Relaxed structures: P21/c La2SiO5(100) on C2/c BiVO4(010)

1 cell of La2SiO5(100) on 2 of BiVO4(010), with [010] along [100]; the film is strained by +3.1% and −3.6% in the plane and +0.5% along its normal. The learned potential PET-MAD placed the film on the substrate, for up to three pairs of terminations. DFT then relaxed up to 6 Å on each side of the interface, with the rest of the substrate held and the rest of the film rigid, and the same atoms of each slab alone.

The interface (16 Bi, 24 La, 124 O, 12 Si and 16 V atoms), relaxed in r2SCAN+rVV10:
192
Lattice="-5.1087 5.1177 0 -5.112 -5.1177 0 0 0 64" pbc="T T F"
O -4.595 -1.139 7.784
O -8.204 1.145 7.779
O -3.094 1.145 7.779
O -4.593 3.979 7.784
V -8.945 0.001 8.721
V -3.835 0.001 8.721
Bi -6.381 -2.555 8.755
Bi -6.38 2.562 8.755
O -5.147 -4.286 9.627
O -7.616 -0.827 9.607
O -2.506 -0.827 9.607
O -5.145 0.831 9.627
O -5.132 -1.796 10.559
O -7.636 1.801 10.566
O -2.525 1.801 10.566
O -5.131 3.321 10.559
V -3.833 -2.56 11.462
Bi -6.386 -0.001 11.464
Bi -1.275 -0.001 11.464
V -3.831 2.557 11.462
O -4.519 -3.791 12.408
O -8.263 -1.323 12.402
O -3.153 -1.323 12.402
O -4.517 1.327 12.408
O -5.676 -1.288 13.51
O -7.1 1.288 13.51
O -1.99 1.288 13.51
O -5.674 3.829 13.51
V -6.389 -2.559 14.431
Bi -8.943 0 14.427
Bi -3.833 0 14.427
V -6.387 2.559 14.431
O -5.112 -3.282 15.348
O -7.666 -1.835 15.348
O -2.555 -1.835 15.348
O -5.11 1.835 15.348
O -5.111 -0.724 16.386
O -7.665 0.723 16.386
O -2.555 0.723 16.386
O -5.109 4.394 16.386
Bi -3.834 -2.559 17.307
V -6.388 0 17.302
V -1.278 0 17.302
Bi -3.832 2.559 17.307
O -5.676 -3.847 18.224
O -7.101 -1.271 18.224
O -1.991 -1.271 18.224
O -5.675 1.271 18.224
O -4.546 -1.271 19.292
O -8.23 1.271 19.292
O -3.12 1.271 19.292
O -4.544 3.847 19.292
Bi -6.389 -2.559 20.209
V -8.943 0 20.214
V -3.833 0 20.214
Bi -6.387 2.559 20.209
O -5.112 -4.394 21.13
O -7.666 -0.724 21.13
O -2.556 -0.723 21.13
O -5.11 0.723 21.13
O -5.111 -1.835 22.168
O -7.665 1.835 22.168
O -2.555 1.835 22.168
O -5.109 3.282 22.168
V -3.834 -2.559 23.084
Bi -6.388 0 23.089
Bi -1.278 0 23.089
V -3.832 2.559 23.084
O -4.547 -3.829 24.006
O -8.231 -1.288 24.006
O -3.12 -1.288 24.006
O -4.545 1.288 24.006
O -5.668 -1.34 25.065
O -7.153 1.265 25.095
O -1.962 1.344 25.057
O -5.688 3.8 25.126
V -6.36 -2.554 26.027
Bi -8.915 -0.076 25.988
Bi -3.802 0.068 26.01
V -6.418 2.524 26.019
O -7.591 -1.764 26.904
O -5.206 1.752 26.921
O -5.03 -3.324 26.955
O -2.536 -1.843 27.008
O -2.513 0.811 27.709
O -4.994 -0.769 27.854
O -7.715 0.749 28.044
O -5.063 4.263 28.149
Bi -3.902 -2.608 28.729
V -1.365 0.08 28.729
V -6.203 0.167 28.732
Bi -3.828 2.897 29.339
O -5.796 -3.742 29.628
O -5.402 1.344 29.675
O -6.642 -0.945 29.886
O -2.188 -0.787 29.888
O -4.262 3.962 31.227
O -3.458 1.552 31.814
O -4.171 -3 31.921
La -5.153 -0.251 31.931
La -1.086 0.67 31.967
O -6.557 1.544 32.362
Si -3.48 3.086 32.403
O -6.987 -1.746 32.61
Si -2.781 -2.745 32.727
O -2.59 -1.098 32.757
O -4.114 3.361 33.892
O -5.096 -0.302 34.256
O -1.21 0.936 34.275
O -8.061 2.056 34.356
La -6.748 -1.967 35.053
La -2.942 -0.678 35.164
La -5.778 1.673 35.304
La -9.507 0.336 35.455
O -4.708 -2.294 36.307
O -7.297 0.002 36.262
O -3.305 1.491 36.274
O -6.037 3.852 36.267
O -4.657 -4.341 37.857
Si -4.551 -2.693 37.877
O -5.348 1.482 37.858
Si -3.704 1.58 37.872
O -3.429 3.09 38.437
O -3.047 -2.429 38.451
La -7.353 0.272 38.683
La -5.857 3.881 38.683
O -5.599 -1.927 38.827
O -2.968 0.506 38.818
O -9.065 -0.489 40.497
O -6.582 2.199 40.507
La -7.306 -2.682 40.641
La -3.684 -1.175 40.643
O -6.116 -0.384 40.885
O -1.394 0.018 40.875
Si -5.001 -4.836 41.448
O -4.888 -3.188 41.467
Si -5.842 1.125 41.451
O -4.198 1.228 41.466
O -9.987 -0.126 43.035
O -6.232 1.258 43.041
O -7.31 -2.452 43.051
O -3.47 -1.192 43.056
La -5.095 -2.812 43.93
La -3.818 1.031 43.931
La -7.887 -0.488 44.229
La -6.612 3.355 44.23
O -5.473 -0.714 45.117
O -1.72 0.67 45.125
O -8.235 1.736 45.102
O -4.394 2.995 45.105
O -1.704 -1.386 46.692
O -7.508 -0.68 46.693
Si -5.864 -0.582 46.706
Si -1.598 0.263 46.711
O -5.206 -4.591 47.286
O -5.589 0.928 47.271
La -8.017 1.719 47.518
La -4.4 3.228 47.518
O -5.128 -1.656 47.653
O -2.647 1.029 47.662
O -8.742 0.037 49.341
O -6.113 2.467 49.332
La -5.844 -3.336 49.477
La -4.354 0.274 49.476
O -3.554 -2.144 49.71
O -3.164 2.572 49.72
Si -2.049 -1.88 50.283
Si -8.002 -1.036 50.285
O -6.358 -0.934 50.301
O -1.936 -0.232 50.302
O -5.604 -3.351 51.882
O -8.408 -0.89 51.861
O -4.365 0.521 51.877
O -7.013 2.833 51.859
La -2.186 0.2 52.75
La -5.928 -1.173 52.757
La -8.737 1.218 53.082
La -4.908 2.501 53.083
O -3.705 -1.537 53.934
O -6.523 0.787 53.936
O -2.549 2.422 53.938
O -5.343 4.719 53.935
O -3.911 -3.539 55.556
Si -3.664 -1.891 55.576
O -4.553 2.225 55.558
Si -2.906 2.471 55.579
O -2.134 -1.804 56.156
O -7.934 -1.114 56.153
O -4.815 -0.99 56.234
La -0.298 -0.277 56.189
La -6.404 0.722 56.192
O -2.008 1.322 56.247

The strained slab of P21/c La2SiO5(100) alone (24 La, 60 O and 12 Si atoms), relaxed in r2SCAN+rVV10:
96
Lattice="-5.1087 5.1177 0 -5.112 -5.1177 0 0 0 38.4" pbc="T T F"
O -6.889 1.489 7.018
O -4.597 4.309 7.01
O -4.459 -2.797 7.101
La -5.301 -0.208 7.107
La -1.181 0.784 7.107
O -3.767 1.63 7.104
Si -2.926 -2.721 7.687
O -7.151 -1.708 7.702
O -2.681 -1.067 7.703
Si -3.692 3.165 7.684
O -7.993 2.046 9.329
O -4.043 3.211 9.327
O -5.181 -0.282 9.358
O -1.255 0.908 9.358
La -6.792 -1.991 10.186
La -2.965 -0.705 10.186
La -9.519 0.32 10.533
La -5.766 1.682 10.528
O -4.685 -2.325 11.415
O -7.331 -0.011 11.391
O -3.296 1.404 11.41
O -6.099 3.868 11.388
O -4.652 -4.376 12.979
Si -4.546 -2.728 12.998
O -5.344 1.447 12.979
Si -3.699 1.545 12.993
O -3.042 -2.464 13.572
O -3.424 3.055 13.558
La -7.348 0.238 13.805
La -5.852 3.846 13.804
O -5.595 -1.962 13.948
O -2.963 0.471 13.939
O -9.06 -0.524 15.619
O -6.577 2.164 15.628
La -7.301 -2.716 15.762
La -3.679 -1.209 15.764
O -6.112 -0.418 16.006
O -1.39 -0.017 15.996
Si -4.997 -4.87 16.57
O -4.883 -3.223 16.589
Si -5.838 1.091 16.572
O -4.193 1.193 16.587
O -7.305 -2.486 18.172
O -3.465 -1.227 18.178
O -9.982 -0.16 18.156
O -6.227 1.223 18.162
La -5.09 -2.846 19.051
La -3.813 0.996 19.052
La -7.882 -0.523 19.35
La -6.607 3.321 19.352
O -5.468 -0.748 20.238
O -1.716 0.635 20.246
O -8.23 1.701 20.224
O -4.389 2.96 20.226
O -1.7 -1.42 21.813
O -7.503 -0.715 21.814
Si -5.859 -0.616 21.828
Si -1.593 0.228 21.833
O -5.201 -4.625 22.407
O -5.584 0.893 22.392
La -8.012 1.684 22.639
La -4.396 3.193 22.639
O -5.123 -1.69 22.774
O -2.642 0.994 22.783
O -8.737 0.003 24.463
O -6.108 2.432 24.453
La -5.839 -3.371 24.599
La -4.349 0.239 24.597
O -3.549 -2.179 24.831
O -3.159 2.537 24.841
Si -2.044 -1.915 25.404
Si -7.997 -1.071 25.407
O -6.353 -0.969 25.422
O -1.931 -0.267 25.423
O -5.599 -3.385 27.004
O -8.403 -0.925 26.983
O -4.36 0.487 26.999
O -7.008 2.798 26.98
La -5.923 -1.207 27.878
La -2.181 0.165 27.871
La -8.732 1.183 28.203
La -4.903 2.466 28.204
O -3.7 -1.571 29.056
O -6.519 0.752 29.057
O -2.544 2.388 29.059
O -5.338 4.684 29.056
O -3.906 -3.573 30.677
Si -3.659 -1.926 30.697
O -4.548 2.19 30.679
Si -2.901 2.436 30.701
O -2.129 -1.838 31.277
O -7.93 -1.149 31.274
La -6.399 0.688 31.313
La -5.402 4.806 31.31
O -4.81 -1.025 31.356
O -2.003 1.287 31.368

The interface (16 Bi, 24 La, 124 O, 12 Si and 16 V atoms), relaxed in r2SCAN+rVV10:
192
Lattice="-5.1087 5.1177 0 -5.112 -5.1177 0 0 0 64" pbc="T T F"
O -4.989 -1.79 7.796
O -7.814 1.825 7.767
O -2.704 1.825 7.767
O -4.987 3.327 7.796
V -3.837 -2.558 8.722
V -3.836 2.559 8.722
Bi -6.379 -0.02 8.753
Bi -1.269 -0.02 8.753
O -4.661 -3.889 9.608
O -8.112 -1.245 9.619
O -3.001 -1.245 9.619
O -4.659 1.229 9.608
O -5.63 -1.258 10.565
O -7.146 1.259 10.565
O -2.035 1.259 10.565
O -5.629 3.86 10.565
V -6.392 -2.56 11.464
Bi -8.941 0.001 11.468
Bi -3.83 0.001 11.468
V -6.391 2.558 11.464
O -5.154 -3.247 12.404
O -7.625 -1.872 12.409
O -2.515 -1.872 12.409
O -5.153 1.871 12.404
O -5.111 -0.724 13.496
O -7.665 0.723 13.496
O -2.555 0.723 13.496
O -5.109 4.394 13.496
Bi -3.834 -2.559 14.417
V -6.388 0 14.412
V -1.278 0 14.412
Bi -3.832 2.559 14.417
O -5.676 -3.847 15.334
O -7.101 -1.271 15.334
O -1.991 -1.271 15.334
O -5.675 1.271 15.334
O -4.546 -1.271 16.402
O -8.23 1.271 16.402
O -3.12 1.271 16.402
O -4.544 3.847 16.402
Bi -6.389 -2.559 17.319
V -8.943 0 17.324
V -3.833 0 17.324
Bi -6.387 2.559 17.319
O -5.112 -4.394 18.24
O -7.666 -0.724 18.24
O -2.556 -0.723 18.24
O -5.11 0.723 18.24
O -5.111 -1.835 19.278
O -7.665 1.835 19.278
O -2.555 1.835 19.278
O -5.109 3.282 19.278
V -3.834 -2.559 20.194
Bi -6.388 0 20.199
Bi -1.278 0 20.199
V -3.832 2.559 20.194
O -4.547 -3.829 21.116
O -8.231 -1.288 21.116
O -3.12 -1.288 21.116
O -4.545 1.288 21.116
O -5.676 -1.288 22.184
O -7.1 1.288 22.184
O -1.99 1.288 22.184
O -5.674 3.829 22.184
V -6.389 -2.559 23.106
Bi -8.943 0 23.101
Bi -3.833 0 23.101
V -6.387 2.559 23.106
O -5.112 -3.282 24.022
O -7.666 -1.835 24.022
O -2.555 -1.835 24.022
O -5.11 1.835 24.022
O -5.169 -0.726 25.062
O -7.605 0.689 25.056
O -2.573 0.77 25.09
O -5.142 4.413 25.122
Bi -3.767 -2.59 26.012
V -6.384 -0.03 26.026
V -1.311 0.033 26.014
Bi -3.906 2.53 25.985
O -2.08 -1.173 26.92
O -5.596 1.198 26.902
O -5.679 -3.856 27.002
O -7.15 -1.359 26.957
O -8.135 1.233 27.715
O -4.598 -1.394 27.86
O -3.087 1.329 28.058
O -4.686 3.797 28.159
Bi -6.438 -2.487 28.733
V -3.661 -0.189 28.741
V -8.86 0.086 28.738
Bi -6.041 2.553 29.351
O -7.563 -0.6 29.634
O -2.481 -0.991 29.68
O -4.615 -4.209 29.899
O -4.772 0.244 29.899
O -4.978 2.983 31.239
O -7.389 2.181 31.818
O -6.823 -2.225 31.934
La -4.083 -1.244 31.94
La -8.267 -0.194 31.974
O -2.292 0.169 32.364
Si -5.857 2.2 32.413
O -5.577 0.594 32.619
Si -6.573 -3.62 32.735
O -4.927 -3.813 32.767
O -5.586 2.833 33.902
O -4.131 -1.304 34.265
O -8.008 -0.075 34.284
O -1.778 1.665 34.365
La -5.797 0.353 35.062
La -4.509 -3.46 35.174
La -2.163 -0.618 35.319
La -3.495 3.115 35.459
O -6.121 -1.69 36.312
O -3.832 0.907 36.268
O -7.451 2.024 36.288
O -5.09 4.758 36.28
O -8.165 -1.752 37.867
Si -6.521 -1.85 37.881
O -2.361 -1.046 37.867
Si -7.364 2.423 37.886
O -6.247 -3.36 38.446
O -5.861 2.159 38.46
La -3.563 0.967 38.692
La -5.057 4.576 38.692
O -5.784 -0.776 38.827
O -8.414 1.657 38.836
O -1.66 0.219 40.506
O -4.287 2.649 40.516
La -5.011 -2.706 40.65
La -6.499 0.905 40.652
O -4.21 -0.288 40.884
O -8.932 0.114 40.894
O -2.593 -2.199 41.477
O -7.015 -1.498 41.475
Si -8.659 -1.395 41.46
Si -2.705 -0.552 41.458
O -2.582 -0.144 43.044
O -3.937 3.59 43.05
O -5.015 -2.936 43.06
O -6.285 0.923 43.066
La -2.8 -2.576 43.939
La -6.634 -1.301 43.94
La -0.482 0.218 44.238
La -4.318 1.492 44.24
O -4.537 -0.94 45.134
O -8.288 0.444 45.126
O -2.1 1.853 45.114
O -5.94 3.112 45.111
O -5.215 -4.707 46.702
Si -4.414 -0.532 46.721
Si -8.679 0.312 46.716
O -4.519 1.116 46.701
O -8.405 -1.198 47.28
O -2.91 -0.797 47.295
La -2.106 1.62 47.527
La -5.721 3.129 47.527
O -5.463 -1.298 47.671
O -7.942 1.386 47.662
O -3.818 2.381 49.341
O -1.336 -0.307 49.351
La -3.548 -2.051 49.486
La -7.17 -0.544 49.485
O -5.981 -2.842 49.729
O -6.368 1.874 49.719
Si -5.708 -4.351 50.295
O -4.751 -0.038 50.311
O -9.173 0.664 50.31
Si -4.863 1.61 50.292
O -3.309 -2.037 51.892
O -7.181 -0.791 51.887
O -1.002 0.62 51.87
O -4.718 2.015 51.868
La -5.001 -0.47 52.759
La -8.742 0.903 52.766
La -2.613 2.347 53.092
La -6.441 3.63 53.091
O -5.366 -2.692 53.947
O -3.049 0.129 53.944
O -6.519 1.267 53.944
O -4.228 4.061 53.945
Si -5.723 -2.74 55.589
O -7.37 -2.495 55.567
Si -6.479 1.622 55.585
O -6.724 3.269 55.565
O -5.641 -4.273 56.162
La -9.22 -0.992 56.201
La -3.113 0.008 56.198
O -7.63 0.721 56.244
O -4.949 1.534 56.165
O -4.824 -1.592 56.256
